Relaxed structures from a DFT study of these cases:
- N in place of one Al atom in the top plane of the Al-terminated Al3Ta(110) surface
- N in place of one Al atom 1.1 Å below the Al-terminated Al3Ta(110) surface
- N in place of one Al atom 4.0 Å below the Al-terminated Al3Ta(110) surface
- N in place of one Al atom 5.3 Å below the Al-terminated Al3Ta(110) surface

They can include metastable forms, forms that only their symmetry keeps from distorting, and reference structures, such as a clean host or a free molecule. Many lattices were held, and may come from another functional. Learned potentials proposed many of the starting structures, and made any amorphous part.

A slab (41 Al, 1 N and 12 Ta atoms), relaxed in rev-vdW-DF2 with the first 18 atoms held:
54
Lattice="8.5481 0 0 -4.2741 8.1571 0 0 0 24.4" pbc="T T F"
Al 2.137 1.359 5.5
Al 6.411 1.359 5.5
Al -2.137 4.079 5.5
Al 2.137 4.079 5.5
Al -2.137 6.798 5.5
Al 2.137 6.798 5.5
Ta 0 0 6.859
Al 4.274 0 6.859
Al 0 2.719 6.859
Ta 4.274 2.719 6.859
Ta 0 5.438 6.859
Al 4.274 5.438 6.859
Al 2.137 1.359 8.219
Al 6.411 1.359 8.219
Al -2.137 4.079 8.219
Al 2.137 4.079 8.219
Al -2.137 6.798 8.219
Al 2.137 6.798 8.219
Ta 4.273 0.004 9.606
Ta -0.002 2.714 9.598
Al 4.284 2.724 9.591
Al -0.012 5.437 9.589
Ta 4.276 5.436 9.605
Al 4.276 8.151 9.582
Al 2.137 1.362 10.935
Al 6.412 1.356 10.935
Al 2.143 4.082 10.934
Al 2.144 6.789 10.939
Al 6.405 4.081 10.992
Al -2.145 6.794 10.954
Al 4.271 0 12.307
Al 0.004 2.722 12.291
Ta 4.275 2.72 12.314
Ta 0.005 5.442 12.296
Ta 4.272 8.152 12.29
Al 4.287 5.434 12.358
Al 2.141 1.346 13.627
Al 6.42 1.361 13.62
Al 2.12 4.069 13.64
Al 2.12 6.803 13.648
Al -2.135 6.796 13.673
Al -2.122 4.063 13.794
Ta 0.021 2.68 14.958
Ta -0.001 8.15 15.003
Al 8.494 0.035 15.152
Al 4.221 2.717 15.191
Al -0.003 5.405 15.152
Ta 4.367 5.493 15.271
Al 2.088 1.409 16.276
Al 6.432 1.478 16.252
Al 2.055 4.105 16.343
Al 2.074 6.83 16.339
Al -1.903 6.923 16.473
N 5.353 5.702 16.826

A slab (41 Al, 1 N and 12 Ta atoms), relaxed in rev-vdW-DF2 with the first 18 atoms held:
54
Lattice="8.5481 0 0 -4.2741 8.1571 0 0 0 24.4" pbc="T T F"
Al 2.137 1.359 5.5
Al 6.411 1.359 5.5
Al -2.137 4.079 5.5
Al 2.137 4.079 5.5
Al -2.137 6.798 5.5
Al 2.137 6.798 5.5
Ta 0 0 6.859
Al 4.274 0 6.859
Al 0 2.719 6.859
Ta 4.274 2.719 6.859
Ta 0 5.438 6.859
Al 4.274 5.438 6.859
Al 2.137 1.359 8.219
Al 6.411 1.359 8.219
Al -2.137 4.079 8.219
Al 2.137 4.079 8.219
Al -2.137 6.798 8.219
Al 2.137 6.798 8.219
Ta 4.275 0.005 9.607
Ta 0.002 2.714 9.605
Al 4.285 2.723 9.593
Al -0.011 5.437 9.583
Ta 4.271 5.438 9.61
Al 4.275 8.153 9.594
Al 2.145 1.353 10.944
Al 6.418 1.371 10.945
Al 2.136 4.074 10.931
Al -2.144 6.79 10.926
Al 2.135 6.798 10.936
Al -2.143 4.088 10.986
Al 4.298 0.019 12.309
Al 0.016 2.713 12.298
Ta 4.286 2.733 12.323
Ta -0.017 5.442 12.286
Al 4.255 5.437 12.33
Ta 4.28 8.139 12.329
Al 2.14 1.374 13.643
Al 6.419 1.352 13.641
Al 2.112 4.106 13.618
Al -2.096 6.837 13.603
Al 2.063 6.809 13.638
Al 6.434 4.009 13.797
Ta 4.262 0.07 15.023
Ta 0.048 2.68 14.971
Ta 4.204 5.554 15.039
Al 4.225 2.777 15.201
N -2.286 5.392 15.189
Al -0.226 5.434 15.186
Al 8.468 0.053 15.257
Al 2.11 1.472 16.27
Al 6.437 1.573 16.27
Al 2.018 4.185 16.267
Al 2.022 6.906 16.274
Al -2.18 6.974 16.282

A slab (41 Al, 1 N and 12 Ta atoms), relaxed in rev-vdW-DF2 with the first 18 atoms held:
54
Lattice="8.5481 0 0 -4.2741 8.1571 0 0 0 24.4" pbc="T T F"
Al 2.137 1.359 5.5
Al 6.411 1.359 5.5
Al -2.137 4.079 5.5
Al 2.137 4.079 5.5
Al -2.137 6.798 5.5
Al 2.137 6.798 5.5
Ta 0 0 6.859
Al 4.274 0 6.859
Al 0 2.719 6.859
Ta 4.274 2.719 6.859
Ta 0 5.438 6.859
Al 4.274 5.438 6.859
Al 2.137 1.359 8.219
Al 6.411 1.359 8.219
Al -2.137 4.079 8.219
Al 2.137 4.079 8.219
Al -2.137 6.798 8.219
Al 2.137 6.798 8.219
Ta 0 2.715 9.612
Al 4.274 2.72 9.59
Al 0 5.439 9.604
Ta 4.274 5.436 9.615
Ta 0 8.154 9.62
Al 4.274 8.153 9.557
Al 2.152 1.364 10.932
Al 6.396 1.364 10.933
Al -2.131 4.076 10.944
Al 2.131 4.076 10.944
Al -2.126 6.804 10.951
Al 2.126 6.804 10.951
Ta 0 0.015 12.258
Al 4.274 0.003 12.345
Al 0 2.735 12.311
Ta 4.274 2.703 12.323
Al 4.275 5.359 12.297
Ta 0 5.451 12.36
Al 2.134 1.375 13.633
Al 6.414 1.375 13.633
Al 2.13 4.049 13.674
Al 6.418 4.049 13.674
N 4.274 6.759 13.721
Al -2.14 6.796 13.759
Al 2.14 6.797 13.759
Ta 0 2.716 14.998
Ta 4.274 5.303 15.127
Ta 0 8.038 15.069
Al 4.274 2.558 15.334
Al 0 5.366 15.349
Al 1.821 1.1 16.203
Al 6.727 1.1 16.204
Al 2.092 3.912 16.315
Al 6.456 3.912 16.316
Al -2.161 6.629 16.419
Al 2.161 6.629 16.419

A slab (41 Al, 1 N and 12 Ta atoms), relaxed in rev-vdW-DF2 with the first 18 atoms held:
54
Lattice="8.5481 0 0 -4.2741 8.1571 0 0 0 24.4" pbc="T T F"
Al 2.137 1.359 5.5
Al 6.411 1.359 5.5
Al -2.137 4.079 5.5
Al 2.137 4.079 5.5
Al -2.137 6.798 5.5
Al 2.137 6.798 5.5
Ta 0 0 6.859
Al 4.274 0 6.859
Al 0 2.719 6.859
Ta 4.274 2.719 6.859
Ta 0 5.438 6.859
Al 4.274 5.438 6.859
Al 2.137 1.359 8.219
Al 6.411 1.359 8.219
Al -2.137 4.079 8.219
Al 2.137 4.079 8.219
Al -2.137 6.798 8.219
Al 2.137 6.798 8.219
Ta 4.274 0.003 9.615
Ta 0 2.721 9.608
Al 4.274 2.717 9.592
Al 0.001 5.441 9.59
Ta 4.274 5.433 9.597
Al -4.273 8.155 9.583
Al 2.137 1.357 10.949
Al 6.412 1.357 10.949
Al 2.137 4.075 10.941
Al 6.412 4.075 10.941
Al -2.135 6.793 10.942
Al 2.135 6.793 10.942
Al 4.275 0 12.347
Al 0.001 2.702 12.329
Ta 4.274 2.717 12.326
Ta 0 5.438 12.311
Al 4.275 5.439 12.302
Ta 4.274 8.139 12.255
Al -2.134 4.073 13.636
Al 2.134 4.073 13.636
Al -2.135 6.805 13.65
Al 2.074 1.352 13.653
Al 6.474 1.352 13.653
Al 2.135 6.805 13.65
Ta 0 2.841 15.04
Ta 4.274 5.484 15.05
Ta 4.274 0.078 15.076
Al 0 5.527 15.249
Al 4.274 2.746 15.263
Al 2.017 1.439 16.257
Al 6.531 1.439 16.257
Al -2.082 4.172 16.293
Al 2.082 4.172 16.293
Al -2.351 6.94 16.384
Al 2.35 6.94 16.384
N 4.274 6.858 16.427

A slab (41 Al, 1 N and 12 Ta atoms), relaxed in rev-vdW-DF2 with the first 18 atoms held:
54
Lattice="8.5481 0 0 -4.2741 8.1571 0 0 0 24.4" pbc="T T F"
Al 2.137 1.359 5.5
Al 6.411 1.359 5.5
Al -2.137 4.079 5.5
Al 2.137 4.079 5.5
Al -2.137 6.798 5.5
Al 2.137 6.798 5.5
Ta 0 0 6.859
Al 4.274 0 6.859
Al 0 2.719 6.859
Ta 4.274 2.719 6.859
Ta 0 5.438 6.859
Al 4.274 5.438 6.859
Al 2.137 1.359 8.219
Al 6.411 1.359 8.219
Al -2.137 4.079 8.219
Al 2.137 4.079 8.219
Al -2.137 6.798 8.219
Al 2.137 6.798 8.219
Ta 4.274 0 9.61
Ta 0 2.719 9.605
Al 4.274 2.718 9.588
Al 0.012 5.443 9.582
Ta 4.274 5.44 9.601
Al 4.263 8.156 9.584
Al 2.137 1.358 10.949
Al -2.137 4.08 10.935
Al 2.137 4.081 10.936
Al -2.135 6.802 10.931
Al 6.41 1.358 10.952
Al 2.134 6.805 11.007
Ta -0.004 0.007 12.292
Al 4.271 0.001 12.337
Al 0.007 2.731 12.303
Ta 4.276 2.712 12.297
Ta 0.004 5.447 12.293
Al 4.269 5.433 12.3
Al -2.118 4.082 13.63
Al 2.133 4.085 13.63
Al -2.129 6.787 13.611
Al 2.138 1.362 13.662
Al 6.382 1.354 13.666
Al 2.11 6.775 13.872
Ta 4.18 0.029 15.047
Ta 0.001 2.76 15.019
Ta 4.33 5.302 14.961
Al 4.248 7.926 15.057
Al 4.27 2.676 15.211
Al 0.044 5.477 15.22
N -0.059 1.114 16.342
Al 6.387 4.006 16.282
Al 2.203 4.107 16.276
Al -2.135 6.714 16.276
Al 1.933 1.339 16.417
Al 6.52 1.259 16.433

A slab (41 Al, 1 N and 12 Ta atoms), relaxed in rev-vdW-DF2 with the first 18 atoms held:
54
Lattice="8.5481 0 0 -4.2741 8.1571 0 0 0 24.4" pbc="T T F"
Al 2.137 1.359 5.5
Al 6.411 1.359 5.5
Al -2.137 4.079 5.5
Al 2.137 4.079 5.5
Al -2.137 6.798 5.5
Al 2.137 6.798 5.5
Ta 0 0 6.859
Al 4.274 0 6.859
Al 0 2.719 6.859
Ta 4.274 2.719 6.859
Ta 0 5.438 6.859
Al 4.274 5.438 6.859
Al 2.137 1.359 8.219
Al 6.411 1.359 8.219
Al -2.137 4.079 8.219
Al 2.137 4.079 8.219
Al -2.137 6.798 8.219
Al 2.137 6.798 8.219
Ta 0 2.709 9.622
Al 4.274 2.74 9.607
Al 0 5.43 9.605
Ta 4.274 5.444 9.569
Al 4.274 8.143 9.575
Ta 0 8.155 9.598
Al 2.153 1.374 10.928
Al 6.395 1.374 10.928
Al -2.168 6.796 10.918
Al 2.168 6.796 10.918
Al 2.217 4.109 10.978
Al 6.331 4.109 10.978
Ta 0 0.022 12.302
Al 0.001 2.747 12.325
Ta 4.274 2.663 12.322
Ta 0 5.439 12.337
Al 0 8.142 12.284
Al 2.149 1.327 13.634
Al 6.4 1.327 13.634
Al -2.151 6.7 13.634
Al 2.151 6.7 13.634
Al 2.182 4.016 13.653
Al 6.366 4.016 13.653
N 4.275 6.769 13.697
Ta 0 2.626 15.036
Ta 0 8.059 14.992
Al 4.274 2.635 15.185
Al 0 5.342 15.236
Ta 4.274 5.367 15.156
Al 4.274 8.088 15.413
Al 2.158 1.272 16.284
Al 6.39 1.272 16.284
Al 2.106 3.973 16.308
Al 6.441 3.973 16.308
Al -2.088 6.712 16.333
Al 2.087 6.713 16.333

A slab (41 Al, 1 N and 12 Ta atoms), relaxed in rev-vdW-DF2 with the first 18 atoms held:
54
Lattice="8.5481 0 0 -4.2741 8.1571 0 0 0 24.4" pbc="T T F"
Al 2.137 1.359 5.5
Al 6.411 1.359 5.5
Al -2.137 4.079 5.5
Al 2.137 4.079 5.5
Al -2.137 6.798 5.5
Al 2.137 6.798 5.5
Ta 0 0 6.859
Al 4.274 0 6.859
Al 0 2.719 6.859
Ta 4.274 2.719 6.859
Ta 0 5.438 6.859
Al 4.274 5.438 6.859
Al 2.137 1.359 8.219
Al 6.411 1.359 8.219
Al -2.137 4.079 8.219
Al 2.137 4.079 8.219
Al -2.137 6.798 8.219
Al 2.137 6.798 8.219
Al 0.001 0.063 9.56
Ta 0 2.733 9.621
Al 4.275 2.697 9.602
Al 0 5.436 9.59
Ta 4.274 5.412 9.57
Ta 0 8.142 9.642
Al 2.146 1.396 10.977
Al 6.402 1.396 10.977
Al 2.165 4.083 10.952
Al 6.382 4.083 10.952
Al -2.138 6.778 11.024
Al 2.137 6.778 11.024
N 4.274 6.834 11.002
Ta 4.274 2.748 12.304
Al 0.001 2.837 12.342
Ta 0 5.523 12.311
Ta 0 0.116 12.395
Al 4.274 0.069 12.37
Al 2.244 4.218 13.616
Al 6.304 4.218 13.615
Al 2.156 1.48 13.685
Al 6.392 1.48 13.685
Al -2.175 6.903 13.722
Al 2.175 6.902 13.722
Ta 0 2.815 15.048
Ta 4.274 0.106 15.076
Ta 4.274 5.557 15.125
Al 4.274 2.842 15.193
Al 0 5.538 15.212
Al -0.001 0.096 15.308
Al 2.144 1.472 16.321
Al 6.403 1.472 16.321
Al -2.138 4.182 16.288
Al 2.137 4.182 16.288
Al -2.128 6.905 16.357
Al 2.127 6.905 16.356

A slab (41 Al, 1 N and 12 Ta atoms), relaxed in rev-vdW-DF2 with the first 18 atoms held:
54
Lattice="8.5481 0 0 -4.2741 8.1571 0 0 0 24.4" pbc="T T F"
Al 2.137 1.359 5.5
Al 6.411 1.359 5.5
Al -2.137 4.079 5.5
Al 2.137 4.079 5.5
Al -2.137 6.798 5.5
Al 2.137 6.798 5.5
Ta 0 0 6.859
Al 4.274 0 6.859
Al 0 2.719 6.859
Ta 4.274 2.719 6.859
Ta 0 5.438 6.859
Al 4.274 5.438 6.859
Al 2.137 1.359 8.219
Al 6.411 1.359 8.219
Al -2.137 4.079 8.219
Al 2.137 4.079 8.219
Al -2.137 6.798 8.219
Al 2.137 6.798 8.219
Ta -0.043 2.667 9.547
Ta 4.273 0.017 9.616
Al 4.161 2.77 9.605
Al 0.18 5.473 9.592
Ta 4.302 5.466 9.601
Al 4.272 8.137 9.591
Al 6.39 1.371 10.932
Al 2.151 1.478 10.931
Al 6.326 4.131 10.954
N -0.125 4.153 10.972
Al 2.154 6.788 10.975
Al -2.155 6.899 10.957
Ta -0.002 0.1 12.308
Al 4.276 0.132 12.328
Al 0.168 2.801 12.327
Ta 4.307 2.805 12.32
Al 4.195 5.51 12.309
Ta -0.05 5.602 12.424
Al 2.165 1.477 13.649
Al 6.426 1.485 13.634
Al 2.162 4.21 13.583
Al -2.164 4.199 13.682
Al -2.173 6.916 13.66
Al 2.14 6.917 13.662
Ta 4.272 0.113 15.045
Ta 0.003 2.848 15.015
Ta 4.268 5.561 15.041
Al -0.004 0.129 15.221
Al 4.282 2.834 15.239
Al -0.01 5.563 15.315
Al 2.139 4.198 16.247
Al 2.132 1.484 16.286
Al 6.414 1.484 16.283
Al -2.142 4.196 16.311
Al -2.15 6.924 16.304
Al 2.144 6.925 16.301
